Relaxed surfaces of KAg3GaTa3O12 (R-3)

Miller indices refer to the conventional cell with roughly a = 11.0 Å, c = 6.7 Å. A slab's termination, or an adsorbate's site, needn't be the most stable one. Unless it was free, the lattice is the bulk crystal's, which may come from another functional.

A (02-21) slab (9 Ag, 3 Ga, 3 K, 36 O and 9 Ta atoms, net moment 4 μB), relaxed in r2SCAN with the first 20 atoms held:
60
Lattice="7.7624 0 0 0.0014 7.7624 0 0 0 25.6647" pbc="T T F"
K 0 0 11.689
Ag 3.881 0 11.689
O 1.567 2.244 11.686
O 6.188 2.269 11.717
Ag 0.001 3.881 11.689
Ag 3.882 3.881 11.689
O 1.576 5.494 11.661
O 6.197 5.518 11.692
O 2.268 0.028 13.263
O 5.518 0.003 13.256
O 3.879 2.315 13.326
O 3.91 5.456 13.301
Ta 1.941 1.941 13.63
Ta 5.822 1.941 13.63
Ga 1.941 5.822 13.63
Ta 5.822 5.822 13.63
O 0.002 1.567 13.933
O 1.613 3.854 13.996
O 6.126 3.879 14.004
O 7.735 6.188 13.958
K 3.938 3.808 7.486
Ag 7.391 0.172 7.77
Ag 7.612 3.394 7.821
Ag 3.955 0.041 7.861
O 5.412 1.449 7.921
O 2.511 1.457 7.887
O 5.346 6.331 7.874
O 2.522 6.349 7.961
O 1.735 3.88 9.201
O 6.003 3.901 9.309
O 7.759 6.113 9.396
O 0.032 1.685 9.483
Ta 1.959 1.883 9.672
Ta 1.918 5.77 9.677
Ta 5.804 5.785 9.666
Ga 5.733 1.913 9.81
O 3.88 5.409 10.141
O 3.84 2.358 10.187
O 2.243 7.759 10.223
O 5.462 7.721 10.253
O 5.5 1.648 15.516
Ag 3.872 7.746 15.49
O 2.282 1.719 15.63
K 3.901 3.874 15.62
O 5.516 6.059 15.634
O 2.218 6.03 15.686
Ag 7.759 7.76 15.745
Ag 7.699 3.784 15.827
O 0.04 1.846 17.277
Ga 5.808 1.882 17.376
O 5.99 3.87 17.382
Ta 2.081 1.879 17.477
Ta 1.992 5.848 17.491
Ta 5.791 5.918 17.474
O 0.035 5.854 17.642
O 1.908 3.863 17.684
O 3.917 2.011 17.838
O 5.84 7.751 17.849
O 3.927 5.69 17.979
O 1.99 7.75 18.016

A (3-2-12) slab (15 Ag, 5 Ga, 5 K, 60 O and 15 Ta atoms, net moment 5.8 μB), relaxed in r2SCAN with the first 40 atoms held:
100
Lattice="7.7624 0 0 3.8798 12.2741 0 0 0 28.6506" pbc="T T F"
Ag 3.88 3.682 11.955
Ag 7.762 3.682 11.955
Ta 5.82 9.819 11.955
Ta 9.702 9.819 11.955
O 7.763 9.989 12.405
O 2.243 5.877 12.689
O 5.493 5.862 12.71
O 7.734 1.654 12.938
O 5.454 11.53 12.871
O 10.075 11.567 12.857
Ga 1.94 1.227 13.182
Ta 5.821 1.227 13.182
Ag 3.88 7.364 13.182
K 7.761 7.364 13.182
O 3.908 0.8 13.426
O 2.306 3.198 13.493
O 5.447 3.162 13.507
O 5.517 8.851 13.675
O 10.029 8.867 13.654
O 7.758 4.74 13.959
Ta 1.939 4.909 14.409
Ta 5.82 4.909 14.409
Ag 3.879 11.046 14.409
Ag 7.76 11.046 14.409
O 3.882 5.079 14.86
O 6.124 0.967 15.144
O 1.611 0.952 15.165
O 9.335 6.62 15.325
O 6.194 6.657 15.312
O 7.732 9.018 15.393
K 3.88 2.454 15.637
Ag 7.761 2.454 15.637
Ta 5.82 8.591 15.637
Ga 9.701 8.591 15.637
O 3.907 8.164 15.88
O 10.067 10.562 15.948
O 5.445 10.526 15.961
O 1.635 3.941 16.129
O 6.148 3.957 16.108
O 7.757 12.104 16.413
K 3.952 5.123 7.86
O 1.41 3.628 8.018
O 6.243 3.726 7.971
Ag 7.676 5.041 8.367
O 6.148 0.913 8.48
O 9.188 6.316 8.8
O 6.302 6.428 8.891
O 3.776 2.414 8.989
Ta 5.803 2.433 9.309
Ag 7.459 8.481 9.335
Ag 4.477 8.453 9.419
Ta 1.982 2.749 9.561
O 7.775 2.528 10.062
O 6.347 10.795 10.321
K 3.861 12.124 10.264
O 3.818 6.506 10.367
O 9.156 10.873 10.423
O 5.402 4.159 10.59
O 2.343 4.255 10.55
Ta 9.696 6.298 10.633
Ag 7.726 12.253 10.703
Ga 5.845 6.035 10.758
O 9.314 8.132 11.012
O 2.321 1.333 11.086
O 7.818 5.641 11.098
O 5.357 1.387 11.206
O 6.063 8.049 11.16
O 3.857 9.726 11.424
Ta 1.904 0.068 16.91
Ta 5.83 0.073 16.875
Ag 7.746 6.064 16.897
Ag 3.747 6.034 16.998
O 7.721 0.147 17.291
O 2.206 1.781 17.649
O 5.992 8.078 17.623
O 9.396 8.311 17.616
O 5.514 1.819 17.759
Ag 7.668 9.862 17.852
Ga 6.121 3.583 17.978
K 3.818 9.786 18.096
Ta 1.747 3.622 18.222
O 9.457 5.566 18.369
O 5.73 5.275 18.613
O 6.016 11.307 18.553
O 9.377 11.364 18.615
O 7.772 3.165 18.828
Ta 5.776 7.199 19.235
Ta 9.558 7.457 19.224
O 3.736 7.094 19.3
O 3.007 3.435 19.504
O 7.69 7.055 19.688
Ag 7.696 1.036 19.814
Ag 4.328 1.943 20.22
O 5.621 8.766 20.252
O 9.717 9.032 20.306
Ga 5.728 10.621 20.286
Ta 9.388 11.048 20.446
O 3.948 11.177 20.542
O 7.55 10.875 20.818
O 5.677 0.515 21.061

A (13-41) slab (15 Ag, 5 Ga, 5 K, 60 O and 15 Ta atoms, net moment 8 μB), relaxed in r2SCAN with the first 39 atoms held:
100
Lattice="7.7624 0 0 -3.8784 12.2727 0 0 0 27.8077" pbc="T T F"
Ga 1.941 -0.001 11.96
Ta 5.822 -0.001 11.96
Ag 0.002 6.135 11.96
Ag 3.883 6.135 11.96
O 3.857 12.076 12.411
O 2.246 3.939 12.69
O 5.495 3.938 12.663
O 0.005 8.184 12.929
O -1.571 10.508 12.894
O 1.57 10.529 12.861
K 0.001 2.453 13.188
Ag 3.883 2.453 13.188
Ta -1.938 8.59 13.188
Ta 1.943 8.59 13.188
O 3.882 8.996 13.446
O 2.317 6.65 13.514
O 5.458 6.672 13.481
O 2.27 0.969 13.712
O 5.519 0.968 13.685
O 0.03 5.103 13.964
Ta 1.943 4.908 14.415
Ga 5.824 4.908 14.415
Ag 0.004 11.044 14.415
Ag 3.885 11.044 14.415
O 3.856 4.712 14.866
O -1.634 8.848 15.144
O 1.616 8.847 15.118
O 6.19 3.144 15.349
O 1.568 3.165 15.316
O 0.004 0.82 15.384
Ta 1.942 1.226 15.642
Ta 5.823 1.226 15.642
Ag 0.003 7.362 15.642
K 3.884 7.362 15.642
O 3.88 1.632 15.901
O 1.578 11.58 15.936
O -1.563 11.559 15.969
O 1.64 5.877 16.14
O -1.61 5.877 16.167
O 1.484 0.667 7.918
K 3.945 4.736 7.934
O -1.602 6.324 7.868
O 3.89 10.693 7.908
O 6.162 0.614 8.022
O -0.009 11.295 8.173
Ag -0.061 1.89 8.383
Ta 2.062 10.929 8.424
Ta -1.994 11.165 8.439
Ag -0.078 5.115 8.504
O 1.703 9.084 8.647
O -1.75 9.154 8.595
O 6.305 3.301 8.836
O 1.307 3.458 8.801
O 3.804 7.358 9.001
Ag 4.141 1.218 9.175
Ta -2.124 7.42 9.303
Ga 2 7.441 9.685
O 0.085 7.039 9.878
O 2.26 11.242 10.25
O -2.186 11.355 10.246
O 3.869 3.285 10.306
O 2.345 5.597 10.44
O 5.423 5.591 10.429
Ta 1.927 3.56 10.68
K -0.023 9.762 10.686
Ta 5.789 3.656 10.758
Ag 3.975 9.783 10.792
O 6.134 1.744 11.117
O 1.668 1.772 11.111
O -0.016 4.12 11.083
O -2.183 8.257 11.232
O 2.282 8.341 11.314
O 3.938 0.109 11.579
O 3.912 10.009 16.295
Ga 1.923 9.947 16.73
Ag -0.133 3.938 16.832
Ag 4.045 3.686 16.925
Ta -1.859 9.791 16.955
O 0.041 9.63 17.309
O -2.211 8.01 17.562
O 1.582 1.364 17.68
O 6.124 1.352 17.687
O 3.837 5.933 17.854
Ta 1.911 5.84 18.118
Ta 5.753 6.15 18.243
Ag 3.835 11.969 18.19
O -0.037 5.618 18.323
O 2.401 10.418 18.504
O -2.342 10.608 18.614
O 5.493 4.176 18.813
Ga 1.295 2.684 18.853
K 0.027 11.892 18.869
O 2.247 4.157 19.019
O 1.927 7.428 19.015
Ta 5.967 2.431 19.26
Ag 3.811 8.763 19.254
Ag -0.133 8.327 19.401
O -1.951 6.999 19.85
O -0.045 2.329 19.997
O 4.736 1.662 20.255

A (10-11) slab (12 Ag, 4 Ga, 4 K, 48 O and 12 Ta atoms, net moment 6 μB), relaxed in r2SCAN with the first 32 atoms held:
80
Lattice="6.7228 0 0 -2.2399 12.6763 0 0 0 26.0581" pbc="T T F"
O 0.384 0.307 11.603
Ag 2.241 1.585 11.63
Ta 5.602 1.585 11.63
Ag 0 4.754 11.63
Ga 3.361 4.754 11.63
O 2.626 6.645 11.603
Ta 1.121 7.923 11.63
Ag 4.482 7.923 11.63
Ga -1.12 11.092 11.63
Ag 2.241 11.092 11.63
O 4.097 2.864 11.657
O -0.384 9.202 11.657
O -0.043 2.806 12.786
O 4.899 5.393 12.79
O 2.199 9.144 12.786
O 0.417 11.731 12.79
O 4.871 0.697 13.268
O 2.247 4.368 13.281
O 0.39 7.035 13.268
O 4.488 10.706 13.281
O 2.28 1.617 13.895
O 4.521 7.955 13.895
Ag -0.001 0.001 14.374
Ta 3.361 0.001 14.374
Ta 1.12 3.17 14.374
K 4.481 3.17 14.374
Ta -1.121 6.339 14.374
Ag 2.241 6.339 14.374
K 0 9.508 14.374
Ta 3.361 9.508 14.374
O -0.04 4.724 14.853
O 2.202 11.062 14.853
O 4.178 1.011 7.777
O 2.381 3.631 7.789
O -0.292 7.357 7.792
O 4.632 9.976 7.798
K 2.136 6.284 7.915
K 4.376 12.628 7.923
O -0.079 4.685 8.495
O 2.167 11.018 8.498
Ag 4.28 3.039 8.723
Ag -0.197 9.38 8.729
Ta 1.132 3.231 9.089
Ta 5.599 6.297 9.072
Ta 3.377 9.568 9.092
Ta 1.118 12.635 9.069
O 1.904 1.354 9.194
O 4.14 7.687 9.179
O 6.152 2.326 9.823
O 4.257 4.999 9.779
O 1.671 8.663 9.828
O -0.225 11.337 9.776
O 4.405 0.363 10.537
O 1.832 4.055 10.564
O -0.082 6.694 10.551
O 4.077 10.384 10.572
O 2.128 8.262 15.33
O 0.03 1.878 15.415
O 4.007 5.681 15.422
O -0.394 11.927 15.499
O 4.134 0.9 15.94
O 2.252 3.679 15.872
O -0.543 7.366 16.038
O 4.468 9.726 16.06
Ga 5.717 1.192 16.858
Ga 1.146 7.98 16.954
Ag 4.417 7.909 17.074
Ta -0.982 11.234 17.131
Ta 2.868 5.008 17.2
O 3.994 12.095 17.333
O 1.415 6.142 17.396
O 0.186 9.682 17.389
Ag 2.204 10.768 17.567
Ag 5.919 4.476 17.768
O 2.707 8.567 17.939
O 4.354 6.05 17.958
O -0.414 2.382 18.103
Ag 1.8 1.863 18.299
O -0.169 12.4 18.259
O 2.72 3.767 18.514
